Relaxed point defects in Ba4Ga4SnSe12 (P-421c)

Each is one defect in a periodic cell, named by the atoms that it adds and removes. Nearby atoms may have rearranged, and its site needn't be the most stable one. Unless it was free, the lattice is the bulk crystal's, which may come from another functional.

One Se vacancy (Ba16Ga16Se47Sn4, charge +2), loosely relaxed in r2SCAN+rVV10:
83
Lattice="0 0 12.9737 13.6634 0 0 0 13.6634 0" pbc="T T T"
Sn 13.655 0.041 0.008
Se 4.905 0.19 0.234
Ga 3.34 1.967 0.315
Ba 7.101 2.64 0.29
Ba 6.607 10.988 0.274
Se 8.754 13.498 0.297
Ga 10.327 11.762 0.378
Se 4.132 4.018 1.378
Se 9.62 9.653 1.363
Se 8.237 5.577 1.542
Se 5.307 8.128 1.611
Se 1.448 1.282 1.661
Se 12.216 12.498 1.714
Se 10.996 2.834 1.881
Se 2.568 10.891 1.889
Ba 13.248 9.51 2.773
Ba 0.307 4.221 2.934
Ga 10.145 4.875 2.878
Se 11.695 6.649 2.999
Ga 3.44 8.914 2.966
Sn 6.794 6.832 3.208
Se 1.856 7.175 3.158
Ba 4.152 13.386 3.348
Ba 9.527 0.313 3.548
Se 7.087 11.738 3.498
Se 6.615 1.877 3.565
Ga 4.881 3.46 3.601
Ga 8.832 10.166 3.569
Se 2.807 2.608 4.571
Se 10.902 10.913 4.661
Se 12.472 1.49 4.795
Se 5.627 5.36 4.918
Se 8.075 8.258 4.871
Se 1.171 12.113 4.855
Se 9.654 4.081 5.101
Se 4.115 9.59 5.215
Ga 11.758 3.382 6.131
Se 13.489 5.007 6.2
Ba 2.812 6.498 6.235
Ba 10.818 6.994 6.206
Ga 2.958 11.42 6.275
Sn 13.629 0.008 6.483
Se 4.572 13.389 6.644
Ba 6.796 10.894 6.726
Ga 3.25 1.826 6.78
Ba 7.192 2.619 6.781
Se 8.794 13.472 6.768
Ga 10.361 11.719 6.862
Se 4.208 3.828 7.747
Se 9.674 9.623 7.904
Se 8.231 5.547 8.064
Se 5.394 8.105 8.067
Se 1.414 1.209 8.184
Se 12.231 12.436 8.193
Se 10.985 2.819 8.338
Se 2.42 10.807 8.494
Ba 0.267 4.176 9.436
Ga 10.151 4.847 9.384
Se 11.694 6.626 9.442
Se 1.865 7.078 9.357
Ga 3.483 8.797 9.384
Ba 13.21 9.476 9.507
Sn 6.812 6.82 9.748
Ba 9.494 0.304 10.048
Se 6.6 1.819 9.955
Ga 4.873 3.404 10.034
Se 7.041 11.695 9.963
Ga 8.801 10.152 10.095
Ba 4.135 13.246 10.085
Se 2.803 2.65 11.05
Se 10.828 11.023 11.125
Se 12.432 1.452 11.272
Se 1.179 12.211 11.316
Se 5.53 5.336 11.353
Se 8.071 8.25 11.422
Se 9.638 4.088 11.6
Se 4.003 9.509 11.627
Ga 11.722 3.332 12.62
Se 0.179 8.727 12.647
Ga 1.936 10.316 12.615
Se 13.476 4.909 12.682
Ba 2.649 6.54 12.69
Ba 10.953 7.043 12.683

One Se vacancy (Ba16Ga16Se47Sn4, charge -2), loosely relaxed in r2SCAN+rVV10:
83
Lattice="0 0 12.9737 13.6634 0 0 0 13.6634 0" pbc="T T T"
Sn 13.659 0.005 0.002
Se 4.897 0.148 0.329
Ba 7.167 2.637 0.333
Ba 6.577 10.994 0.303
Se 8.804 13.459 0.271
Ga 3.366 1.935 0.379
Ga 10.348 11.684 0.357
Se 4.187 3.988 1.378
Se 9.541 9.631 1.378
Se 5.365 8.059 1.527
Se 8.192 5.612 1.605
Se 1.446 1.227 1.696
Se 12.245 12.403 1.698
Se 10.835 2.839 1.826
Se 2.556 10.832 2.006
Ga 10.095 4.895 2.904
Se 11.714 6.611 2.912
Se 1.927 6.976 2.946
Ga 3.496 8.757 2.934
Ba 13.337 9.411 2.93
Ba 0.214 4.098 2.999
Sn 6.743 6.86 3.303
Se 7.038 11.746 3.512
Ba 9.545 0.3 3.571
Se 6.622 1.873 3.555
Ga 4.865 3.444 3.624
Ga 8.784 10.172 3.605
Ba 4.096 13.263 3.651
Se 2.809 2.601 4.604
Se 10.846 10.972 4.612
Se 12.381 1.527 4.78
Se 8.12 8.256 4.93
Se 5.507 5.367 4.959
Se 4.226 9.301 5.105
Se 9.621 4.246 5.166
Ga 2.092 10.782 5.822
Ga 11.709 3.351 6.111
Se 0.221 8.995 6.122
Sn 0.255 13.369 6.147
Se 13.488 4.927 6.207
Ba 2.583 6.731 6.227
Ba 11.124 7.207 6.164
Se 4.915 0.201 6.795
Ba 7.123 2.661 6.798
Ba 6.523 10.974 6.795
Se 8.733 13.453 6.757
Ga 3.28 1.927 6.891
Ga 10.396 11.763 6.868
Se 9.543 9.674 7.845
Se 4.115 4.017 7.856
Se 8.262 5.625 8.031
Se 1.385 1.186 8.114
Se 5.378 8.084 8.137
Se 12.247 12.559 8.123
Se 10.961 2.844 8.359
Se 2.771 10.823 8.361
Ga 10.183 4.915 9.334
Ba 13.41 9.613 9.295
Ba 0.333 4.118 9.379
Se 11.772 6.649 9.424
Se 1.907 7.052 9.49
Ga 3.475 8.833 9.468
Sn 6.833 6.813 9.753
Ba 9.535 0.25 9.972
Se 6.642 1.922 10.033
Se 7.028 11.719 10.031
Ba 4.123 13.368 10.001
Ga 4.877 3.484 10.079
Ga 8.801 10.167 10.075
Se 2.829 2.674 11.129
Se 10.866 10.947 11.107
Se 12.398 1.441 11.297
Se 1.26 12.214 11.322
Se 5.585 5.374 11.432
Se 8.091 8.266 11.415
Se 9.623 4.203 11.573
Se 4.01 9.465 11.757
Ga 11.648 3.352 12.602
Ba 11.027 7.127 12.628
Se 13.457 4.855 12.69
Ba 2.623 6.497 12.689
Se 0.176 8.767 12.653
Ga 1.94 10.323 12.699

One Se vacancy (Ba16Ga16Se47Sn4, charge -1, atomic moments summing to 0.6 μB), loosely relaxed in r2SCAN+rVV10:
83
Lattice="0 0 12.9737 13.6634 0 0 0 13.6634 0" pbc="T T T"
Sn 0.003 0.007 0.005
Se 4.902 0.17 0.305
Ba 7.147 2.642 0.316
Ba 6.587 11.011 0.289
Se 8.798 13.477 0.296
Ga 3.359 1.952 0.369
Ga 10.339 11.702 0.364
Se 4.175 4.012 1.368
Se 9.548 9.629 1.368
Se 8.218 5.599 1.59
Se 5.348 8.136 1.615
Se 1.458 1.229 1.695
Se 12.245 12.409 1.697
Se 10.91 2.821 1.831
Se 2.514 10.884 1.949
Ga 10.118 4.851 2.903
Se 11.701 6.597 2.941
Ga 3.435 8.856 2.95
Ba 13.284 9.396 2.883
Ba 0.25 4.11 2.985
Se 1.936 7.028 2.978
Sn 6.779 6.848 3.276
Se 6.636 1.906 3.538
Se 7.063 11.755 3.516
Ba 9.572 0.328 3.596
Ga 4.871 3.47 3.608
Ga 8.8 10.173 3.595
Ba 4.165 13.296 3.591
Se 2.828 2.608 4.593
Se 10.859 10.972 4.6
Se 12.5 1.426 4.796
Se 5.531 5.394 4.947
Se 8.08 8.274 4.932
Se 9.677 4.106 5.145
Se 3.953 9.715 5.133
Ga 11.792 3.27 6.117
Se 0.143 8.895 6.141
Ga 1.818 10.645 6.123
Se 13.509 4.918 6.202
Ba 2.629 6.724 6.221
Ba 11.03 7.103 6.182
Sn 0.37 13.307 6.199
Se 4.904 0.175 6.769
Ba 7.123 2.636 6.788
Ba 6.574 11.009 6.787
Se 8.785 13.455 6.781
Ga 3.303 1.929 6.869
Ga 10.425 11.744 6.855
Se 4.12 4.02 7.838
Se 9.564 9.668 7.847
Se 8.266 5.59 8.022
Se 1.426 1.163 8.124
Se 5.373 8.12 8.089
Se 12.322 12.504 8.084
Se 10.994 2.812 8.36
Se 2.674 10.831 8.453
Ga 10.183 4.87 9.342
Ba 0.334 4.107 9.382
Se 11.76 6.615 9.429
Ba 13.323 9.547 9.361
Se 1.904 7.04 9.468
Ga 3.473 8.8 9.458
Sn 6.834 6.83 9.71
Ba 9.532 0.271 10.002
Se 6.644 1.936 10.017
Se 7.027 11.731 10.019
Ba 4.131 13.397 10.007
Ga 4.877 3.497 10.068
Ga 8.796 10.174 10.069
Se 2.83 2.697 11.119
Se 10.847 10.978 11.105
Se 12.423 1.439 11.288
Se 1.23 12.227 11.293
Se 5.584 5.403 11.397
Se 8.083 8.265 11.394
Se 9.631 4.156 11.578
Se 4.001 9.488 11.721
Ga 11.684 3.343 12.595
Ba 11.002 7.091 12.638
Se 0.169 8.753 12.645
Se 13.472 4.872 12.687
Ba 2.633 6.519 12.686
Ga 1.917 10.337 12.651

One Ba vacancy (Ba15Ga16Se48Sn4, charge -2), relaxed in r2SCAN+rVV10:
83
Lattice="0 0 12.9737 13.6634 0 0 0 13.6634 0" pbc="T T T"
Sn 0.083 0.038 0.046
Se 4.912 0.213 0.271
Ba 7.217 2.661 0.349
Ba 6.503 11.014 0.31
Ga 10.348 11.703 0.346
Se 8.762 13.436 0.284
Ga 3.349 1.991 0.364
Se 4.302 4.012 1.32
Se 9.494 9.66 1.344
Se 8.313 5.594 1.588
Se 5.413 8.089 1.567
Se 1.416 1.411 1.694
Se 12.261 12.401 1.663
Se 10.807 2.788 1.812
Se 2.73 10.867 1.866
Ga 10.301 4.88 2.889
Se 1.928 7.035 2.904
Ga 3.474 8.768 2.887
Ba 13.396 9.456 2.932
Se 11.732 6.712 2.955
Sn 6.854 6.835 3.228
Se 7.02 11.749 3.533
Ba 4.124 13.439 3.522
Ba 9.513 0.307 3.557
Se 6.639 1.92 3.568
Ga 4.866 3.493 3.6
Ga 8.778 10.179 3.585
Se 2.766 2.782 4.58
Se 10.847 10.981 4.593
Se 12.456 1.43 4.775
Se 1.258 12.209 4.831
Se 5.609 5.401 4.915
Se 8.065 8.29 4.925
Se 9.68 4.132 5.101
Se 4.025 9.493 5.132
Ba 2.567 6.398 6.038
Ga 11.756 3.337 6.087
Ba 11.013 7.097 6.147
Ga 1.978 10.3 6.146
Se 0.2 8.758 6.198
Se 13.443 4.911 6.304
Sn 13.647 0.01 6.476
Se 4.891 0.194 6.757
Ga 3.34 1.979 6.765
Ba 7.156 2.661 6.791
Ba 6.518 11.007 6.78
Ga 10.33 11.7 6.833
Se 8.765 13.457 6.784
Se 4.189 4.006 7.833
Se 9.5 9.645 7.834
Se 8.258 5.598 8.027
Se 5.384 8.066 8.035
Se 1.457 1.251 8.137
Se 12.237 12.388 8.167
Se 10.925 2.802 8.324
Se 2.69 10.827 8.389
Ga 10.16 4.866 9.357
Se 11.663 6.679 9.439
Se 1.939 6.977 9.411
Ga 3.481 8.742 9.377
Ba 13.379 9.443 9.422
Ba 0.219 4.157 9.463
Sn 6.822 6.832 9.717
Ba 9.506 0.308 10.045
Se 6.654 1.937 10.026
Se 7.02 11.733 10.016
Ba 4.168 13.404 10.019
Ga 4.889 3.499 10.079
Ga 8.781 10.168 10.073
Se 2.825 2.706 11.089
Se 10.846 10.971 11.076
Se 12.429 1.405 11.323
Se 1.267 12.229 11.306
Se 5.586 5.404 11.407
Se 8.064 8.273 11.401
Se 9.648 4.112 11.57
Se 4.012 9.443 11.622
Ga 11.726 3.328 12.648
Ga 1.975 10.314 12.622
Se 13.41 4.917 12.664
Ba 2.571 6.419 12.723
Ba 10.987 7.09 12.695
Se 0.192 8.776 12.67

One Ba vacancy (Ba15Ga16Se48Sn4, charge -1, atomic moments summing to 0.6 μB), relaxed in r2SCAN+rVV10:
83
Lattice="0 0 12.9737 13.6634 0 0 0 13.6634 0" pbc="T T T"
Sn 0.095 0.053 0.043
Se 4.907 0.219 0.271
Ba 6.501 11.005 0.312
Se 8.77 13.415 0.294
Ga 3.347 2.003 0.37
Ba 7.216 2.658 0.351
Ga 10.366 11.692 0.352
Se 4.304 4.023 1.336
Se 9.543 9.633 1.374
Se 8.356 5.646 1.591
Se 5.367 8.058 1.577
Se 1.416 1.421 1.702
Se 12.26 12.435 1.666
Se 10.822 2.764 1.806
Se 2.729 10.862 1.865
Ga 10.28 4.823 2.886
Se 11.781 6.667 2.909
Se 1.875 6.992 2.885
Ga 3.428 8.759 2.888
Ba 13.409 9.558 2.934
Sn 6.843 6.839 3.241
Se 7.015 11.736 3.532
Ba 4.122 13.455 3.52
Ba 9.507 0.29 3.568
Se 6.647 1.926 3.568
Ga 4.869 3.491 3.611
Ga 8.78 10.181 3.595
Se 2.762 2.796 4.586
Se 10.848 10.966 4.611
Se 12.456 1.424 4.77
Se 1.265 12.212 4.838
Se 5.619 5.397 4.926
Se 8.081 8.283 4.926
Se 9.675 4.158 5.108
Se 4.011 9.452 5.128
Ga 11.746 3.325 6.074
Ba 2.594 6.394 6.06
Ga 1.98 10.296 6.146
Se 13.421 4.934 6.237
Ba 10.997 7.115 6.198
Se 0.199 8.749 6.175
Sn 13.645 0.011 6.483
Se 4.886 0.194 6.755
Ga 3.341 1.983 6.765
Ba 7.148 2.651 6.801
Ba 6.506 11.012 6.789
Ga 10.332 11.703 6.847
Se 8.762 13.452 6.787
Se 4.189 4.007 7.84
Se 9.497 9.65 7.846
Se 8.259 5.6 8.024
Se 5.383 8.063 8.034
Se 1.453 1.265 8.136
Se 12.24 12.392 8.178
Se 10.936 2.804 8.316
Se 2.691 10.826 8.384
Ga 10.156 4.862 9.347
Ba 0.217 4.17 9.442
Se 11.674 6.67 9.423
Se 1.929 6.981 9.396
Ga 3.482 8.744 9.374
Ba 13.385 9.453 9.415
Sn 6.822 6.832 9.716
Ba 9.508 0.297 10.047
Se 6.652 1.937 10.033
Se 7.016 11.737 10.024
Ba 4.16 13.416 10.017
Ga 4.893 3.504 10.085
Ga 8.775 10.173 10.082
Se 2.819 2.734 11.1
Se 10.854 10.947 11.087
Se 12.443 1.42 11.314
Se 1.258 12.22 11.306
Se 5.604 5.403 11.415
Se 8.05 8.278 11.406
Se 9.646 4.121 11.568
Se 4.011 9.43 11.623
Ga 11.713 3.327 12.635
Ba 10.985 7.117 12.608
Ga 1.977 10.308 12.617
Se 13.405 4.924 12.691
Ba 2.597 6.407 12.681
Se 0.193 8.764 12.685

One Ga vacancy (Ba16Ga15Se48Sn4, charge -3), relaxed in r2SCAN+rVV10:
83
Lattice="0 0 12.9737 13.6634 0 0 0 13.6634 0" pbc="T T T"
Se 4.893 0.188 0.272
Ga 3.33 1.94 0.342
Ba 7.104 2.651 0.291
Ba 6.497 11.013 0.34
Ga 10.323 11.691 0.327
Se 8.78 13.483 0.271
Se 4.137 4.005 1.347
Se 9.451 9.651 1.326
Se 5.456 7.996 1.501
Se 1.426 1.239 1.648
Se 8.27 5.547 1.604
Se 12.223 12.37 1.66
Se 2.787 10.825 1.831
Se 11.008 2.808 1.879
Ga 10.198 4.871 2.897
Ga 3.63 8.776 2.934
Ba 0.322 4.185 2.972
Se 11.745 6.634 2.951
Se 2.011 7.007 2.962
Ba 13.589 9.575 3.213
Sn 6.814 6.813 3.277
Se 6.6 1.921 3.519
Se 7.043 11.781 3.52
Ba 9.49 0.34 3.565
Ga 4.84 3.488 3.598
Ga 8.77 10.191 3.577
Ba 4.092 13.258 3.619
Se 10.813 11.049 4.548
Se 2.803 2.611 4.567
Se 12.399 1.442 4.818
Se 1.266 12.19 4.763
Se 5.481 5.412 4.935
Se 8.107 8.268 4.905
Se 4.036 9.619 5.05
Se 9.647 4.082 5.109
Ga 11.731 3.322 6.144
Se 13.503 4.868 6.196
Ba 2.498 7.063 6.248
Ba 11.021 7.081 6.217
Se 13.536 8.799 6.26
Sn 0.062 13.55 6.372
Se 4.913 0.258 6.788
Ga 3.29 1.967 6.837
Ba 7.084 2.692 6.765
Ba 6.386 10.962 6.777
Ga 10.299 11.718 6.805
Se 8.693 13.46 6.775
Se 4.057 4.065 7.818
Se 9.444 9.663 7.806
Se 1.388 1.223 8.122
Se 8.28 5.554 8.079
Se 5.4 8.048 8.087
Se 12.182 12.472 8.121
Se 2.789 10.802 8.346
Se 10.989 2.821 8.388
Ba 13.486 9.553 9.279
Ba 0.355 4.196 9.381
Ga 10.189 4.873 9.413
Ga 3.512 8.874 9.435
Se 11.743 6.627 9.48
Se 1.974 7.034 9.534
Sn 6.83 6.812 9.74
Ba 9.494 0.27 9.997
Se 6.638 1.947 9.991
Ga 4.855 3.493 10.021
Se 7.014 11.722 10.048
Ba 4.143 13.315 9.973
Ga 8.78 10.167 10.058
Se 2.825 2.656 11.071
Se 10.854 10.956 11.064
Se 1.277 12.178 11.234
Se 12.427 1.406 11.286
Se 5.571 5.36 11.404
Se 8.105 8.251 11.398
Se 9.664 4.137 11.646
Se 4.078 9.385 11.718
Ga 11.733 3.307 12.622
Ga 2.005 10.293 12.614
Se 13.495 4.867 12.678
Ba 2.643 6.552 12.713
Ba 11.071 7.16 12.689
Se 0.19 8.806 12.736
Sn 0.023 13.594 12.949

One Ga vacancy (Ba16Ga15Se48Sn4, charge -2, atomic moments summing to 0.6 μB), relaxed in r2SCAN+rVV10:
83
Lattice="0 0 12.9737 13.6634 0 0 0 13.6634 0" pbc="T T T"
Se 4.88 0.169 0.325
Ba 7.085 2.648 0.291
Ga 10.316 11.689 0.343
Se 8.796 13.497 0.289
Ga 3.322 1.921 0.351
Ba 6.534 11.022 0.353
Se 4.1 3.991 1.363
Se 9.484 9.644 1.36
Se 5.45 8.006 1.483
Se 8.266 5.538 1.608
Se 1.406 1.228 1.664
Se 12.214 12.403 1.672
Se 2.685 10.826 1.839
Se 11.035 2.82 1.882
Ba 0.365 4.226 2.922
Ga 10.207 4.874 2.89
Se 11.748 6.65 2.913
Ga 3.622 8.805 2.906
Se 2.001 7.042 2.951
Ba 13.459 9.519 2.958
Sn 6.792 6.81 3.263
Se 6.573 1.875 3.523
Se 7.038 11.793 3.533
Ba 9.499 0.344 3.575
Ga 4.814 3.433 3.598
Ga 8.745 10.187 3.598
Ba 4.005 13.162 3.685
Se 2.765 2.556 4.562
Se 10.801 11.011 4.588
Se 12.47 1.455 4.802
Se 5.481 5.375 4.915
Se 8.073 8.251 4.911
Se 4.058 9.661 5.013
Se 9.696 4.123 5.122
Se 1.157 11.758 5.166
Ga 11.8 3.376 6.128
Se 13.535 4.983 6.146
Ba 2.661 7.032 6.222
Ba 11.02 7.185 6.152
Se 0.045 9.012 6.165
Sn 13.633 13.525 6.434
Ba 7.066 2.696 6.744
Se 4.891 0.246 6.806
Ga 3.268 1.951 6.839
Ba 6.386 10.975 6.809
Ga 10.24 11.722 6.831
Se 8.671 13.49 6.774
Se 4.026 4.055 7.819
Se 9.419 9.653 7.816
Se 1.367 1.206 8.122
Se 8.317 5.547 8.057
Se 5.44 8.045 8.099
Se 12.092 12.481 8.193
Se 11.082 2.834 8.367
Se 2.856 10.778 8.356
Ba 0.399 4.224 9.348
Ba 13.526 9.601 9.348
Ga 10.247 4.878 9.372
Se 11.771 6.67 9.413
Se 1.983 7.056 9.49
Ga 3.559 8.868 9.455
Sn 6.867 6.782 9.736
Ba 9.482 0.315 10.01
Se 6.623 1.948 9.979
Ga 4.83 3.478 10.023
Ba 4.151 13.311 10.012
Ga 8.774 10.161 10.076
Se 7.03 11.736 10.072
Se 2.8 2.64 11.079
Se 10.847 10.943 11.086
Se 1.266 12.206 11.243
Se 12.431 1.428 11.292
Se 5.574 5.348 11.389
Se 8.097 8.239 11.409
Se 9.669 4.143 11.601
Se 4.083 9.402 11.749
Ga 11.731 3.333 12.613
Se 13.494 4.889 12.643
Ba 11.05 7.152 12.634
Ga 1.998 10.306 12.592
Ba 2.663 6.548 12.69
Se 0.197 8.78 12.658
Sn 0.004 13.614 12.949

One Sn vacancy (Ba16Ga16Se48Sn3, charge -4), relaxed in r2SCAN+rVV10:
83
Lattice="0 0 12.9737 13.6634 0 0 0 13.6634 0" pbc="T T T"
Se 4.935 0.232 0.26
Ba 7.168 2.623 0.32
Ba 6.494 11.043 0.324
Se 8.729 13.431 0.261
Ga 3.191 1.882 0.434
Ga 10.472 11.778 0.431
Se 4.209 4.003 1.347
Se 9.448 9.661 1.348
Se 8.279 5.616 1.523
Se 5.384 8.05 1.526
Se 1.426 1.131 1.682
Se 12.236 12.528 1.681
Se 10.926 2.83 1.851
Se 2.732 10.834 1.853
Ba 0.349 3.974 2.833
Ga 10.209 4.911 2.831
Ga 3.452 8.753 2.831
Ba 13.313 9.684 2.833
Se 11.793 6.647 2.934
Se 1.872 7.015 2.932
Sn 6.833 6.832 3.209
Ba 9.652 0.129 3.426
Ba 4.012 13.536 3.427
Se 6.67 1.923 3.567
Ga 4.925 3.508 3.581
Ga 8.738 10.158 3.583
Se 6.994 11.743 3.57
Se 2.855 2.852 4.709
Se 10.81 10.813 4.707
Se 12.4 1.448 4.812
Se 1.262 12.215 4.813
Se 5.621 5.408 4.917
Se 8.04 8.258 4.918
Se 9.619 4.267 5.077
Se 4.044 9.396 5.077
Ga 11.637 3.386 6.083
Ba 2.618 6.45 6.146
Ba 11.044 7.211 6.147
Ga 2.026 10.277 6.084
Se 13.445 4.875 6.204
Se 0.218 8.787 6.204
Sn 0 0.001 6.486
Se 4.877 0.219 6.765
Ba 7.213 2.618 6.82
Ba 6.451 11.044 6.823
Se 8.785 13.445 6.766
Ga 3.387 2.026 6.889
Ga 10.276 11.637 6.888
Se 4.269 4.045 7.893
Se 9.396 9.619 7.894
Se 8.255 5.625 8.05
Se 5.408 8.038 8.054
Se 1.448 1.262 8.16
Se 12.215 12.4 8.158
Se 10.807 2.854 8.262
Se 2.854 10.81 8.262
Ga 10.154 4.926 9.385
Se 11.742 6.669 9.4
Se 1.922 6.993 9.399
Ga 3.507 8.738 9.386
Ba 0.127 4.01 9.541
Ba 13.537 9.652 9.542
Sn 6.833 6.831 9.764
Se 6.647 1.872 10.035
Se 7.015 11.79 10.037
Ba 9.683 0.348 10.132
Ga 4.909 3.452 10.14
Ga 8.754 10.21 10.141
Ba 3.98 13.313 10.134
Se 2.828 2.729 11.118
Se 10.836 10.932 11.117
Se 12.527 1.43 11.29
Se 1.135 12.233 11.29
Se 5.614 5.382 11.447
Se 8.047 8.281 11.448
Se 9.656 4.217 11.619
Se 4.008 9.446 11.62
Ga 11.773 3.195 12.537
Ga 1.892 10.468 12.537
Ba 2.623 6.495 12.645
Ba 11.04 7.17 12.647
Se 13.429 4.934 12.708
Se 0.234 8.729 12.708

One Sn vacancy (Ba16Ga16Se48Sn3, charge -3, atomic moments summing to 0.6 μB), relaxed in r2SCAN+rVV10:
83
Lattice="0 0 12.9737 13.6634 0 0 0 13.6634 0" pbc="T T T"
Se 4.931 0.216 0.26
Ba 7.144 2.622 0.315
Ba 6.518 11.043 0.32
Se 8.732 13.447 0.26
Ga 3.194 1.863 0.419
Ga 10.469 11.8 0.421
Se 4.164 3.986 1.348
Se 9.495 9.678 1.348
Se 8.281 5.598 1.531
Se 5.381 8.066 1.536
Se 1.413 1.09 1.658
Se 12.251 12.569 1.661
Se 10.953 2.811 1.862
Se 2.708 10.854 1.863
Ba 0.357 3.987 2.842
Ga 10.214 4.895 2.839
Ga 3.446 8.77 2.84
Ba 13.305 9.675 2.843
Se 11.801 6.628 2.934
Se 1.862 7.035 2.933
Sn 6.832 6.831 3.208
Ba 9.628 0.149 3.44
Ba 4.038 13.515 3.441
Se 6.664 1.926 3.555
Ga 4.913 3.503 3.576
Ga 8.75 10.16 3.577
Se 7 11.74 3.559
Se 2.848 2.816 4.689
Se 10.814 10.845 4.692
Se 12.409 1.442 4.81
Se 1.255 12.222 4.814
Se 5.61 5.406 4.91
Se 8.05 8.259 4.909
Se 9.637 4.228 5.088
Se 4.025 9.434 5.09
Ga 11.665 3.366 6.101
Ba 2.622 6.472 6.144
Ba 11.039 7.187 6.146
Ga 1.997 10.297 6.103
Se 13.459 4.878 6.198
Se 0.205 8.784 6.198
Sn 13.662 0.001 6.489
Se 4.878 0.209 6.763
Ba 7.183 2.622 6.804
Ba 6.479 11.04 6.809
Se 8.784 13.453 6.766
Ga 3.373 2.008 6.879
Ga 10.288 11.653 6.882
Se 4.236 4.038 7.886
Se 9.426 9.623 7.888
Se 8.263 5.604 8.062
Se 5.402 8.057 8.064
Se 1.447 1.254 8.165
Se 12.217 12.405 8.165
Se 10.877 2.839 8.305
Se 2.786 10.826 8.307
Ga 10.164 4.904 9.397
Se 11.738 6.658 9.414
Se 1.924 7.005 9.413
Ga 3.498 8.759 9.397
Ba 0.197 4.062 9.507
Ba 13.464 9.6 9.506
Sn 6.833 6.83 9.76
Se 6.646 1.898 10.027
Se 7.018 11.766 10.03
Ba 9.608 0.32 10.109
Ga 4.897 3.47 10.134
Ga 8.767 10.194 10.135
Ba 4.061 13.345 10.108
Se 2.828 2.712 11.113
Se 10.835 10.95 11.115
Se 12.524 1.353 11.283
Se 1.142 12.313 11.283
Se 5.603 5.393 11.448
Se 8.056 8.272 11.449
Se 9.699 4.143 11.626
Se 3.965 9.518 11.625
Ga 11.807 3.162 12.565
Ga 1.858 10.501 12.564
Se 13.453 4.901 12.695
Ba 2.623 6.525 12.662
Ba 11.038 7.137 12.663
Se 0.21 8.765 12.694

One Sn vacancy (Ba16Ga16Se48Sn3, charge -5, atomic moments summing to 0.7 μB), relaxed in r2SCAN+rVV10:
83
Lattice="0 0 12.9737 13.6634 0 0 0 13.6634 0" pbc="T T T"
Se 4.945 0.265 0.259
Ba 7.225 2.624 0.34
Ba 6.438 11.043 0.346
Se 8.718 13.402 0.261
Ga 3.233 1.942 0.469
Ga 10.432 11.726 0.469
Se 4.286 4.03 1.378
Se 9.378 9.639 1.375
Se 8.274 5.649 1.505
Se 5.39 8.014 1.509
Se 1.449 1.169 1.684
Se 12.216 12.496 1.686
Se 10.835 2.856 1.788
Se 2.83 10.81 1.788
Ga 10.188 4.94 2.818
Ga 3.474 8.724 2.818
Ba 0.284 3.962 2.857
Se 11.785 6.668 2.91
Se 1.878 6.995 2.909
Ba 13.378 9.702 2.857
Sn 6.833 6.83 3.216
Ba 9.66 0.115 3.432
Ba 4.004 13.55 3.432
Se 6.69 1.917 3.586
Ga 4.945 3.506 3.615
Ga 8.717 10.157 3.613
Se 6.974 11.747 3.59
Se 12.336 1.538 4.724
Se 2.862 2.886 4.734
Se 10.799 10.776 4.736
Se 1.331 12.124 4.723
Se 5.648 5.405 4.942
Se 8.015 8.26 4.94
Se 9.585 4.354 5.07
Se 4.077 9.306 5.071
Ga 11.601 3.4 6.035
Ga 2.062 10.262 6.037
Ba 2.612 6.407 6.13
Ba 11.049 7.254 6.132
Se 13.413 4.898 6.213
Se 0.25 8.766 6.214
Sn 13.66 13.658 6.483
Se 4.899 0.25 6.756
Ba 7.254 2.613 6.837
Ba 6.405 11.047 6.842
Se 8.761 13.41 6.759
Ga 3.399 2.059 6.93
Ga 10.261 11.6 6.933
Se 4.351 4.075 7.9
Se 9.306 9.585 7.902
Se 8.258 5.648 8.027
Se 5.404 8.01 8.03
Se 1.536 1.324 8.24
Se 10.774 2.86 8.231
Se 2.888 10.802 8.233
Se 12.122 12.333 8.247
Ga 10.157 4.943 9.352
Se 11.748 6.686 9.382
Se 1.915 6.976 9.383
Ga 3.506 8.719 9.353
Ba 0.113 3.998 9.538
Ba 13.549 9.663 9.539
Sn 6.834 6.832 9.756
Ba 9.699 0.284 10.11
Se 6.667 1.878 10.059
Se 6.994 11.786 10.063
Ba 3.962 13.382 10.111
Ga 4.939 3.475 10.154
Ga 8.725 10.192 10.155
Se 2.853 2.828 11.182
Se 10.811 10.839 11.181
Se 12.492 1.449 11.286
Se 1.172 12.212 11.288
Se 5.649 5.39 11.465
Se 8.014 8.276 11.466
Se 9.634 4.287 11.59
Se 4.033 9.374 11.59
Ga 11.721 3.234 12.501
Ga 1.947 10.427 12.501
Ba 2.624 6.439 12.626
Ba 11.041 7.224 12.626
Se 13.399 4.946 12.71
Se 0.266 8.718 12.71
